Relaxed structures from a DFT study of Mg in place of Al at the 180° domain wall on (21-30) in wurtzite AlN

They can include metastable forms and reference structures, such as a clean host or a free molecule. Learned potentials proposed many of the starting structures, and made any amorphous part.

The defect with the wall at one place (Al107MgN108, charge -1), relaxed in r2SCAN+rVV10:
216
Lattice="9.9454 0 0 0 8.2116 0 -0.0002 2.931 27.5021" pbc="T T T"
N 2.646 0.24 0.383
N 7.617 0.242 0.384
Al 4.56 0.252 0.38
Al 9.531 0.253 0.386
N 0.159 1.984 0.723
Al 2.073 1.971 0.718
N 5.13 1.984 0.721
Al 7.045 1.972 0.718
N 2.641 5.527 1.402
Al 4.561 5.53 1.405
N 7.613 5.528 1.402
Al 9.533 5.53 1.407
N 0.171 7.279 1.72
Al 2.057 7.273 1.703
N 5.143 7.279 1.717
Al 7.029 7.273 1.703
N 2.654 2.59 2.394
Al 4.544 2.588 2.385
N 7.626 2.59 2.394
Al 9.517 2.589 2.386
N 0.168 4.342 2.733
Al 2.059 4.346 2.722
N 5.14 4.342 2.732
Al 7.032 4.347 2.722
N 2.649 7.867 3.405
Al 4.545 7.869 3.407
N 7.621 7.867 3.405
Al 9.518 7.869 3.408
N 0.163 1.415 3.746
Al 2.061 1.413 3.744
N 5.135 1.415 3.746
Al 7.033 1.413 3.744
N 2.649 4.931 4.42
Al 4.546 4.93 4.423
N 7.622 4.931 4.421
Al 9.519 4.931 4.423
N 0.163 6.69 4.756
Al 2.062 6.691 4.755
N 5.135 6.69 4.756
Al 7.034 6.691 4.756
N 2.649 2 5.438
Al 4.548 1.999 5.439
N 7.622 2 5.438
Al 9.521 1.999 5.439
N 0.163 3.759 5.774
Al 2.06 3.76 5.772
N 5.136 3.759 5.774
Al 7.032 3.76 5.772
N 2.649 7.275 6.448
N 7.622 7.275 6.448
Al 9.52 7.278 6.449
Al 4.547 7.277 6.45
N 0.162 0.823 6.789
Al 2.059 0.821 6.788
N 5.135 0.823 6.79
Al 7.032 0.822 6.788
N 2.655 4.348 7.462
Al 4.546 4.343 7.473
N 7.627 4.349 7.463
Al 9.518 4.344 7.472
N 0.168 6.1 7.797
Al 2.058 6.102 7.809
N 5.14 6.1 7.8
Al 7.03 6.102 7.809
N 2.657 1.41 8.477
Al 4.543 1.417 8.493
N 7.63 1.411 8.478
Al 9.516 1.417 8.492
N 0.156 3.162 8.79
Al 2.075 3.159 8.789
N 5.127 3.162 8.793
Al 7.047 3.16 8.79
N 2.645 6.706 9.472
Al 4.559 6.719 9.477
N 7.616 6.708 9.472
Al 9.53 6.72 9.472
N 0.16 8.449 9.811
Al 2.073 8.437 9.815
N 5.131 8.449 9.814
Al 7.045 8.438 9.816
Al 0.259 3.771 10.574
N 2.174 3.758 10.561
Al 5.232 3.771 10.578
N 7.146 3.759 10.563
Al 2.747 5.489 10.911
N 4.661 5.503 10.899
Al 7.719 5.49 10.911
N 9.634 5.503 10.889
Al 0.256 9.049 11.6
N 2.177 9.045 11.583
Al 5.229 9.048 11.603
N 7.148 9.046 11.585
Al 2.758 2.58 11.901
N 4.645 2.586 11.899
Al 7.732 2.581 11.901
N 9.617 2.585 11.892
Al 0.272 6.107 12.566
N 2.162 6.109 12.57
Al 5.242 6.106 12.58
N 7.131 6.109 12.571
Al 2.754 7.864 12.919
N 4.646 7.859 12.915
Al 7.727 7.864 12.919
N 9.618 7.856 12.906
Al 0.262 3.175 13.602
N 2.161 3.173 13.586
Al 5.239 3.176 13.606
N 7.136 3.174 13.589
Al 2.747 4.932 13.94
N 4.645 4.933 13.923
Al 7.728 4.934 13.94
N 9.622 4.939 13.897
Al 0.264 8.44 14.615
N 2.161 8.446 14.604
Al 5.236 8.447 14.621
N 7.131 8.448 14.603
N 4.643 1.995 14.94
N 9.62 1.978 14.921
Al 2.744 1.997 14.953
Al 7.724 1.996 14.954
Al 0.254 5.509 15.619
N 2.161 5.518 15.618
Al 5.233 5.52 15.628
N 7.12 5.527 15.612
Al 2.739 7.275 15.975
N 4.638 7.279 15.964
Al 7.721 7.277 15.972
N 9.619 7.278 15.96
Al 0.253 2.595 16.627
N 2.16 2.584 16.634
Al 5.231 2.581 16.646
N 7.118 2.572 16.636
N 9.572 4.307 16.85
Al 2.755 4.347 16.992
N 4.661 4.34 16.965
Al 7.723 4.34 16.971
Al 0.25 7.876 17.676
N 2.157 7.866 17.66
Al 5.23 7.869 17.664
N 7.119 7.869 17.65
Al 2.734 9.626 18.002
N 4.633 9.627 17.999
Al 7.723 9.623 17.999
N 9.619 9.646 17.989
Mg 0.237 4.926 18.676
N 2.283 4.928 18.677
Al 5.22 4.929 18.679
N 7.133 4.927 18.678
Al 2.752 6.681 19.015
N 4.66 6.705 19.022
Al 7.722 6.702 19.02
N 9.573 6.814 19.043
Al 0.246 10.205 19.711
N 2.156 10.204 19.701
Al 5.231 10.202 19.696
N 7.12 10.191 19.695
N 4.661 3.746 20.049
Al 7.723 3.745 20.042
Al 2.753 3.76 20.025
N 9.572 3.673 20.137
Al 0.253 7.279 20.707
N 2.16 7.274 20.718
Al 5.231 7.277 20.714
N 7.118 7.275 20.73
Al 2.739 9.033 21.048
Al 7.728 9.031 21.049
N 4.638 9.035 21.061
N 9.62 9.027 21.086
Al 0.253 4.323 21.733
N 2.16 4.338 21.738
Al 5.233 4.34 21.73
N 7.12 4.344 21.746
Al 2.741 6.098 22.059
N 4.639 6.1 22.075
Al 7.723 6.098 22.062
N 9.62 6.095 22.08
Al 5.234 9.622 22.743
Al 0.259 9.626 22.753
N 2.161 9.622 22.758
N 7.132 9.623 22.755
Al 2.748 3.17 23.078
N 4.644 3.169 23.096
Al 7.728 3.172 23.079
N 9.621 3.168 23.125
Al 0.263 6.686 23.755
N 2.162 6.686 23.769
Al 5.237 6.687 23.753
N 7.135 6.686 23.77
Al 2.752 8.443 24.092
N 4.65 8.445 24.109
Al 7.727 8.445 24.091
N 9.622 8.444 24.117
Al 0.27 3.756 24.792
N 2.162 3.76 24.787
Al 5.241 3.754 24.778
N 7.131 3.76 24.786
Al 2.757 5.514 25.115
N 4.647 5.512 25.121
Al 7.73 5.513 25.116
N 9.62 5.513 25.128
Al 0.272 9.04 25.8
N 2.16 9.034 25.799
Al 5.246 9.04 25.796
N 7.132 9.035 25.799
Al 2.744 10.783 26.097
N 4.663 10.785 26.114
Al 7.717 10.784 26.097
N 9.637 10.784 26.124
Al 0.259 6.132 26.786
N 2.175 6.117 26.796
Al 5.231 6.131 26.782
N 7.146 6.118 26.795
Al 2.746 7.849 27.12
Al 7.719 7.85 27.12
N 4.66 7.861 27.134
N 9.633 7.861 27.138

The defect with the wall at one place (Al107MgN108, charge -1), relaxed in r2SCAN+rVV10:
216
Lattice="9.9454 0 0 0 8.2116 0 -0.0002 2.931 27.5021" pbc="T T T"
N 2.639 0.241 0.369
N 7.611 0.24 0.367
Al 4.553 0.252 0.384
Al 9.526 0.252 0.38
N 0.151 1.985 0.695
Al 2.066 1.972 0.717
N 5.124 1.984 0.706
Al 7.039 1.971 0.717
N 2.637 5.528 1.391
Al 4.556 5.53 1.409
N 7.608 5.527 1.389
Al 9.529 5.53 1.406
N 0.168 7.279 1.698
Al 2.053 7.274 1.707
N 5.14 7.279 1.704
Al 7.027 7.273 1.707
N 2.654 2.591 2.377
Al 4.543 2.587 2.386
N 7.623 2.591 2.376
Al 9.513 2.589 2.373
N 0.167 4.338 2.712
Al 2.058 4.346 2.725
N 5.139 4.341 2.721
Al 7.03 4.346 2.725
N 2.649 7.867 3.395
Al 4.545 7.869 3.412
N 7.624 7.866 3.392
Al 9.522 7.869 3.407
N 0.163 1.421 3.703
Al 2.057 1.416 3.746
N 5.14 1.415 3.729
Al 7.038 1.413 3.746
N 2.654 4.929 4.409
Al 4.549 4.929 4.427
N 7.623 4.928 4.41
Al 9.521 4.922 4.421
N 0.165 6.672 4.727
N 5.142 6.688 4.745
Al 2.061 6.689 4.76
Al 7.041 6.69 4.759
N 2.665 2.009 5.418
Al 4.552 2.002 5.434
N 7.624 2 5.424
Al 9.531 1.99 5.425
N 0.166 3.76 5.766
Al 2.063 3.758 5.778
N 5.147 3.76 5.77
Al 7.046 3.757 5.781
N 2.666 7.266 6.442
N 7.624 7.277 6.44
Al 9.532 7.289 6.433
Al 4.554 7.275 6.452
N 0.213 0.789 6.657
Al 2.062 0.821 6.777
N 5.124 0.822 6.771
Al 7.03 0.829 6.798
N 7.628 4.347 7.466
N 2.666 4.35 7.456
Al 4.554 4.351 7.47
Al 9.535 4.358 7.482
N 0.166 6.128 7.795
Al 2.061 6.105 7.805
N 5.151 6.108 7.805
Al 7.051 6.108 7.808
N 2.651 1.409 8.484
Al 4.565 1.411 8.485
N 7.5 1.41 8.483
Mg 9.546 1.408 8.482
Al 2.062 3.184 8.826
N 5.125 3.187 8.828
Al 7.032 3.163 8.821
N 0.212 3.296 8.849
N 2.664 6.673 9.501
Al 4.553 6.684 9.502
N 7.629 6.686 9.507
Al 9.538 6.687 9.517
Al 2.062 8.438 9.848
Al 7.032 8.453 9.831
N 0.212 8.366 9.944
N 5.124 8.439 9.854
N 2.666 3.757 10.536
Al 4.554 3.759 10.52
N 7.624 3.756 10.524
Al 9.532 3.76 10.513
N 0.165 5.509 10.892
Al 2.057 5.512 10.855
N 5.146 5.517 10.868
Al 7.045 5.515 10.854
Al 4.552 9.034 11.536
N 7.624 9.031 11.544
Al 9.531 9.017 11.539
N 2.664 9.037 11.552
N 0.165 2.577 11.886
Al 2.061 2.58 11.868
N 5.145 2.582 11.881
Al 7.044 2.58 11.866
Al 4.551 6.104 12.549
N 2.652 6.105 12.56
N 7.624 6.103 12.564
Al 9.526 6.107 12.559
N 0.163 7.862 12.931
Al 2.056 7.865 12.885
N 5.14 7.862 12.902
Al 7.036 7.864 12.884
N 2.65 3.168 13.576
Al 4.548 3.169 13.559
N 7.623 3.167 13.575
Al 9.522 3.168 13.561
N 0.162 4.926 13.923
Al 2.058 4.926 13.898
N 5.135 4.927 13.915
Al 7.032 4.925 13.898
Al 4.544 8.447 14.584
Al 9.515 8.449 14.598
N 2.654 8.453 14.592
N 7.623 8.454 14.593
N 0.165 1.995 14.934
Al 2.055 1.995 14.922
N 5.137 1.993 14.927
Al 7.028 1.995 14.921
N 2.652 5.516 15.605
Al 4.539 5.522 15.602
N 7.625 5.515 15.605
Al 9.512 5.521 15.606
N 0.147 7.266 15.93
Al 2.067 7.266 15.903
N 5.121 7.267 15.92
Al 7.041 7.264 15.903
N 2.638 2.6 16.602
Al 4.553 2.613 16.588
N 7.61 2.599 16.602
Al 9.526 2.614 16.592
N 0.152 4.343 16.944
Al 2.066 4.332 16.926
N 5.124 4.343 16.94
Al 7.039 4.331 16.926
Al 0.254 7.877 17.694
N 2.168 7.866 17.692
Al 5.225 7.877 17.689
N 7.139 7.865 17.691
Al 2.74 9.597 18.026
N 4.655 9.609 18.029
Al 7.712 9.595 18.026
N 9.626 9.608 18.031
Al 0.252 4.943 18.715
N 2.172 4.941 18.711
Al 5.224 4.943 18.713
N 7.144 4.94 18.71
Al 2.756 6.686 19.011
N 4.642 6.692 19.025
Al 7.728 6.685 19.011
N 9.614 6.692 19.028
Al 0.268 10.213 19.694
N 2.159 10.215 19.702
Al 5.24 10.213 19.693
N 7.131 10.214 19.702
Al 2.753 3.76 20.03
N 4.644 3.754 20.04
Al 7.726 3.759 20.03
N 9.617 3.755 20.041
Al 0.267 7.282 20.716
N 2.163 7.28 20.713
Al 5.24 7.281 20.715
N 7.136 7.279 20.713
Al 2.752 9.037 21.053
N 4.649 9.039 21.054
Al 7.724 9.037 21.053
N 9.622 9.04 21.054
Al 0.266 4.343 21.731
N 2.163 4.344 21.729
Al 5.239 4.343 21.731
N 7.135 4.343 21.728
Al 2.751 6.104 22.064
N 4.65 6.103 22.064
Al 7.723 6.104 22.063
N 9.622 6.103 22.065
Al 0.264 9.623 22.748
N 2.163 9.624 22.746
Al 5.237 9.623 22.748
N 7.136 9.624 22.746
Al 2.752 3.173 23.08
N 4.649 3.172 23.082
Al 7.725 3.172 23.08
N 9.622 3.172 23.081
Al 0.265 6.69 23.757
N 2.163 6.688 23.756
Al 5.238 6.69 23.758
N 7.136 6.688 23.756
Al 2.753 8.446 24.096
N 4.65 8.447 24.098
Al 7.726 8.445 24.096
N 9.622 8.447 24.097
Al 0.266 3.756 24.78
N 2.158 3.761 24.771
Al 5.239 3.756 24.781
N 7.13 3.761 24.77
Al 2.754 5.515 25.117
N 4.645 5.513 25.108
Al 7.727 5.514 25.117
N 9.617 5.513 25.105
Al 0.268 9.041 25.8
N 2.155 9.035 25.786
Al 5.241 9.041 25.801
N 7.128 9.034 25.786
Al 2.738 10.785 26.099
N 4.658 10.787 26.101
Al 7.71 10.784 26.097
N 9.629 10.786 26.098
Al 0.255 6.133 26.78
N 2.169 6.12 26.78
Al 5.225 6.131 26.785
N 7.14 6.118 26.78
Al 7.712 7.849 27.123
Al 2.74 7.851 27.124
N 4.654 7.862 27.122
N 9.625 7.862 27.119

The defect with the wall at one place (Al107MgN108, charge -1), relaxed in r2SCAN+rVV10:
216
Lattice="9.9454 0 0 0 8.2116 0 -0.0002 2.931 27.5021" pbc="T T T"
N 2.642 0.241 0.373
N 7.614 0.241 0.374
Al 4.556 0.253 0.38
Al 9.529 0.253 0.38
N 0.155 1.984 0.713
Al 2.07 1.971 0.717
N 5.127 1.984 0.713
Al 7.042 1.971 0.718
N 2.638 5.527 1.393
Al 4.558 5.53 1.405
N 7.61 5.527 1.394
Al 9.53 5.531 1.404
N 0.168 7.279 1.708
Al 2.055 7.273 1.702
N 5.14 7.279 1.708
Al 7.027 7.273 1.703
N 2.652 2.59 2.386
Al 4.542 2.588 2.385
N 7.624 2.59 2.386
Al 9.515 2.588 2.385
N 0.166 4.342 2.721
Al 2.057 4.347 2.72
N 5.138 4.342 2.723
Al 7.029 4.347 2.721
N 2.647 7.867 3.395
Al 4.544 7.869 3.407
N 7.619 7.867 3.396
Al 9.516 7.869 3.406
N 0.161 1.415 3.736
Al 2.059 1.413 3.744
N 5.134 1.415 3.737
Al 7.032 1.413 3.745
N 2.648 4.931 4.41
Al 4.545 4.93 4.422
N 7.62 4.931 4.412
Al 9.517 4.932 4.419
N 0.161 6.691 4.747
N 5.134 6.69 4.749
Al 2.06 6.691 4.755
Al 7.033 6.692 4.756
N 2.648 1.999 5.429
Al 4.548 1.998 5.44
N 7.621 1.999 5.431
Al 9.52 1.999 5.438
N 0.163 3.759 5.756
Al 2.059 3.759 5.769
N 5.136 3.759 5.764
Al 7.032 3.76 5.771
N 2.649 7.275 6.44
N 7.621 7.275 6.442
Al 9.519 7.278 6.45
Al 4.547 7.277 6.452
N 0.16 0.823 6.78
Al 2.057 0.821 6.788
N 5.137 0.822 6.782
Al 7.034 0.822 6.793
N 2.658 4.349 7.449
Al 4.546 4.343 7.47
N 7.626 4.348 7.453
Al 9.519 4.342 7.461
N 0.167 6.096 7.786
Al 2.057 6.099 7.807
N 5.141 6.099 7.794
Al 7.031 6.101 7.811
N 2.659 1.409 8.469
Al 4.543 1.415 8.492
N 7.63 1.412 8.479
Al 9.52 1.419 8.498
N 0.167 3.166 8.759
Al 2.078 3.161 8.785
N 5.124 3.161 8.782
Al 7.045 3.163 8.793
N 2.644 6.7 9.465
Al 4.554 6.713 9.478
N 7.617 6.706 9.468
Al 9.534 6.711 9.472
N 0.171 8.431 9.789
Al 2.076 8.433 9.811
N 5.127 8.444 9.806
Al 7.043 8.435 9.82
Al 0.251 3.762 10.56
N 2.176 3.757 10.553
Al 5.225 3.775 10.573
N 7.126 3.773 10.555
Al 2.732 5.488 10.916
N 4.648 5.505 10.905
Al 7.72 5.49 10.916
N 9.635 5.505 10.898
N 2.18 9.044 11.576
Al 5.22 9.044 11.6
N 7.126 9.036 11.588
Al 0.249 9.058 11.577
N 9.568 2.547 11.763
Al 2.765 2.583 11.905
N 4.658 2.583 11.886
Al 7.729 2.576 11.882
Al 0.258 6.119 12.592
N 2.157 6.11 12.58
Al 5.239 6.112 12.579
N 7.121 6.115 12.571
Al 2.74 7.868 12.918
N 4.632 7.863 12.923
Al 7.73 7.867 12.917
N 9.619 7.885 12.91
Mg 0.241 3.17 13.594
N 2.287 3.17 13.593
Al 5.225 3.174 13.601
N 7.138 3.17 13.596
Al 2.756 4.921 13.935
N 4.663 4.948 13.941
Al 7.726 4.943 13.941
N 9.575 5.058 13.96
Al 0.25 8.445 14.633
N 2.158 8.444 14.62
Al 5.235 8.442 14.619
N 7.123 8.431 14.616
Al 2.754 2.001 14.942
N 4.663 1.986 14.967
Al 7.724 1.986 14.961
N 9.575 1.914 15.054
Al 0.255 5.519 15.625
N 2.162 5.515 15.637
Al 5.233 5.518 15.634
N 7.12 5.516 15.649
Al 2.74 7.274 15.967
N 4.639 7.276 15.982
Al 7.729 7.272 15.969
N 9.621 7.268 16.005
Al 5.234 2.581 16.649
Al 0.254 2.564 16.651
N 2.161 2.578 16.657
N 7.121 2.585 16.666
Al 2.741 4.339 16.978
N 4.64 4.341 16.994
Al 7.724 4.339 16.981
N 9.62 4.336 16.999
Al 0.26 7.866 17.671
N 2.16 7.862 17.676
Al 5.235 7.863 17.661
N 7.132 7.864 17.673
Al 2.747 9.622 18
N 4.644 9.62 18.015
Al 7.727 9.623 18.001
N 9.621 9.619 18.044
Al 0.262 4.927 18.675
N 2.161 4.929 18.688
Al 5.236 4.928 18.673
N 7.134 4.93 18.689
Al 2.75 6.688 19.014
N 4.648 6.688 19.026
Al 7.724 6.689 19.014
N 9.621 6.686 19.034
Al 0.266 10.21 19.707
N 2.164 10.209 19.709
Al 5.237 10.208 19.694
N 7.133 10.209 19.708
Al 2.752 3.757 20.03
N 4.649 3.757 20.041
Al 7.725 3.756 20.03
N 9.622 3.758 20.047
Al 0.265 7.276 20.712
N 2.164 7.276 20.72
Al 5.239 7.276 20.708
N 7.136 7.276 20.72
Al 2.753 9.035 21.05
Al 7.726 9.036 21.05
N 4.651 9.034 21.06
N 9.623 9.034 21.069
Al 0.267 4.344 21.727
N 2.165 4.344 21.734
Al 5.239 4.343 21.724
N 7.137 4.344 21.734
Al 2.753 6.103 22.064
N 4.651 6.102 22.072
Al 7.726 6.103 22.064
N 9.623 6.102 22.076
Al 0.267 9.622 22.75
Al 5.239 9.622 22.745
N 2.166 9.623 22.753
N 7.138 9.623 22.752
Al 2.755 3.171 23.077
N 4.652 3.171 23.086
Al 7.728 3.171 23.077
N 9.624 3.171 23.089
Al 0.268 6.69 23.759
N 2.166 6.687 23.764
Al 5.241 6.689 23.756
N 7.138 6.687 23.764
Al 2.756 8.445 24.094
N 4.653 8.447 24.104
Al 7.729 8.445 24.094
N 9.625 8.447 24.108
Al 0.27 3.756 24.779
N 2.161 3.76 24.775
Al 5.242 3.755 24.777
N 7.134 3.76 24.776
Al 2.758 5.514 25.116
N 4.648 5.512 25.114
Al 7.73 5.514 25.116
N 9.621 5.512 25.116
Al 0.272 9.041 25.8
N 2.159 9.035 25.792
Al 5.245 9.041 25.798
N 7.131 9.035 25.792
Al 2.742 10.784 26.095
N 4.662 10.787 26.106
Al 7.714 10.784 26.096
N 9.635 10.787 26.107
Al 0.257 6.131 26.784
N 2.172 6.118 26.787
Al 5.23 6.131 26.783
N 7.145 6.117 26.788
Al 2.744 7.849 27.12
Al 7.715 7.849 27.12
N 4.658 7.861 27.126
N 9.63 7.861 27.127

The defect with the wall at one place (Al107MgN108, charge -1), relaxed in r2SCAN+rVV10:
216
Lattice="9.9454 0 0 0 8.2116 0 -0.0002 2.931 27.5021" pbc="T T T"
N 2.641 0.241 0.373
N 7.613 0.241 0.373
Al 4.555 0.253 0.38
Al 9.527 0.253 0.38
N 0.153 1.985 0.712
Al 2.068 1.971 0.716
N 5.126 1.985 0.712
Al 7.041 1.971 0.717
N 2.636 5.527 1.393
Al 4.556 5.53 1.404
N 7.608 5.527 1.393
Al 9.528 5.531 1.404
N 0.166 7.279 1.708
Al 2.053 7.273 1.702
N 5.139 7.279 1.708
Al 7.025 7.273 1.702
N 2.649 2.59 2.385
Al 4.54 2.589 2.384
N 7.622 2.591 2.385
Al 9.512 2.589 2.383
N 0.163 4.342 2.722
Al 2.055 4.347 2.721
N 5.136 4.342 2.724
Al 7.027 4.347 2.721
N 2.644 7.866 3.396
Al 4.541 7.869 3.407
N 7.617 7.867 3.396
Al 9.514 7.869 3.406
N 0.158 1.415 3.734
Al 2.056 1.413 3.742
N 5.131 1.415 3.735
Al 7.029 1.413 3.743
N 2.645 4.931 4.412
Al 4.541 4.932 4.422
N 7.617 4.932 4.411
Al 9.514 4.932 4.419
N 0.158 6.692 4.748
N 5.131 6.691 4.75
Al 2.057 6.692 4.756
Al 7.03 6.692 4.756
N 2.645 1.999 5.426
Al 4.543 1.998 5.436
N 7.618 2 5.427
Al 9.516 1.999 5.434
N 0.159 3.758 5.756
Al 2.056 3.758 5.772
N 5.131 3.758 5.763
Al 7.028 3.759 5.771
N 2.645 7.278 6.443
N 7.618 7.279 6.443
Al 4.544 7.278 6.455
Al 9.517 7.278 6.453
N 0.158 0.827 6.777
Al 2.054 0.826 6.787
N 5.133 0.826 6.779
Al 7.031 0.828 6.79
N 2.647 4.342 7.454
Al 4.542 4.345 7.464
N 7.617 4.344 7.451
Al 9.515 4.344 7.456
N 0.158 6.099 7.79
Al 2.054 6.098 7.803
N 5.133 6.102 7.796
Al 7.029 6.101 7.804
N 2.652 1.414 8.467
Al 4.541 1.411 8.486
N 7.625 1.417 8.473
Al 9.519 1.411 8.493
N 0.166 3.172 8.787
Al 2.054 3.169 8.826
N 5.135 3.167 8.802
Al 7.024 3.173 8.822
N 2.654 6.681 9.486
Al 4.537 6.695 9.507
N 7.627 6.693 9.486
Al 9.516 6.689 9.505
N 0.167 8.424 9.783
Al 2.078 8.433 9.802
N 5.121 8.44 9.799
Al 7.043 8.441 9.809
N 2.651 3.77 10.481
Al 4.565 3.786 10.49
N 7.588 3.79 10.474
Al 9.514 3.781 10.473
N 0.155 5.514 10.824
Al 2.067 5.496 10.835
N 5.12 5.523 10.827
Al 7.035 5.514 10.831
N 2.183 9.034 11.569
Al 5.225 9.047 11.591
N 7.127 9.028 11.581
Al 0.258 9.055 11.571
N 9.594 2.528 11.795
Al 2.754 2.558 11.934
N 4.68 2.571 11.904
Al 7.725 2.552 11.913
Al 0.247 6.126 12.624
N 2.177 6.111 12.602
Al 5.223 6.122 12.617
N 7.132 6.121 12.598
Al 2.747 7.859 12.914
N 4.634 7.869 12.922
Al 7.736 7.86 12.912
N 9.621 7.885 12.909
Mg 0.251 3.172 13.592
N 2.285 3.17 13.6
Al 5.233 3.173 13.596
N 7.139 3.172 13.599
Al 2.761 4.92 13.931
N 4.662 4.941 13.945
Al 7.73 4.944 13.935
N 9.576 5.05 13.966
Al 0.255 8.449 14.633
N 2.162 8.445 14.617
Al 5.24 8.447 14.619
N 7.128 8.435 14.614
Al 2.758 1.999 14.947
N 4.666 1.989 14.968
Al 7.73 1.986 14.965
N 9.579 1.916 15.056
Al 0.259 5.518 15.629
N 2.165 5.513 15.638
Al 5.237 5.517 15.637
N 7.123 5.515 15.649
Al 2.743 7.273 15.965
N 4.643 7.275 15.979
Al 7.731 7.271 15.966
N 9.625 7.267 16.002
Al 0.257 2.564 16.653
N 2.164 2.578 16.66
Al 5.237 2.582 16.65
N 7.124 2.585 16.668
Al 2.744 4.339 16.98
N 4.642 4.341 16.996
Al 7.726 4.34 16.982
N 9.623 4.336 17.001
Al 0.263 7.866 17.67
N 2.163 7.862 17.674
Al 5.238 7.863 17.66
N 7.135 7.864 17.672
Al 2.75 9.621 18.002
N 4.647 9.619 18.016
Al 7.729 9.623 18.002
N 9.623 9.619 18.044
Al 0.264 4.927 18.676
N 2.163 4.929 18.689
Al 5.238 4.928 18.675
N 7.136 4.93 18.69
Al 2.752 6.688 19.014
N 4.65 6.688 19.026
Al 7.726 6.689 19.014
N 9.623 6.686 19.034
Al 0.268 10.209 19.708
N 2.166 10.209 19.71
Al 5.239 10.208 19.695
N 7.135 10.208 19.709
Al 2.753 3.757 20.031
N 4.651 3.756 20.042
Al 7.726 3.756 20.031
N 9.623 3.758 20.048
Al 0.267 7.276 20.712
N 2.166 7.276 20.72
Al 5.24 7.276 20.708
N 7.138 7.276 20.719
Al 7.727 9.036 21.05
Al 2.755 9.035 21.05
N 4.652 9.034 21.06
N 9.624 9.033 21.069
Al 0.268 4.344 21.728
N 2.166 4.344 21.734
Al 5.24 4.342 21.725
N 7.138 4.344 21.734
Al 2.754 6.103 22.064
N 4.652 6.102 22.071
Al 7.727 6.103 22.063
N 9.624 6.102 22.075
Al 5.24 9.622 22.745
Al 0.267 9.622 22.75
N 2.167 9.622 22.753
N 7.138 9.623 22.753
Al 2.756 3.171 23.077
N 4.652 3.171 23.086
Al 7.728 3.171 23.077
N 9.625 3.171 23.089
Al 0.268 6.69 23.758
N 2.166 6.687 23.764
Al 5.241 6.689 23.756
N 7.138 6.687 23.764
Al 2.756 8.445 24.095
N 4.653 8.447 24.105
Al 7.729 8.445 24.094
N 9.625 8.447 24.108
Al 0.27 3.756 24.779
N 2.161 3.76 24.776
Al 5.242 3.755 24.777
N 7.133 3.76 24.776
Al 2.757 5.514 25.116
N 4.648 5.512 25.114
Al 7.73 5.514 25.116
N 9.62 5.512 25.116
Al 0.272 9.041 25.8
N 2.158 9.034 25.792
Al 5.244 9.041 25.798
N 7.131 9.035 25.792
Al 2.741 10.784 26.095
N 4.661 10.787 26.106
Al 7.714 10.784 26.095
N 9.634 10.787 26.107
Al 0.256 6.131 26.784
N 2.171 6.118 26.787
Al 5.229 6.131 26.783
N 7.144 6.118 26.787
Al 2.742 7.849 27.12
Al 7.715 7.849 27.12
N 4.657 7.862 27.127
N 9.629 7.861 27.127
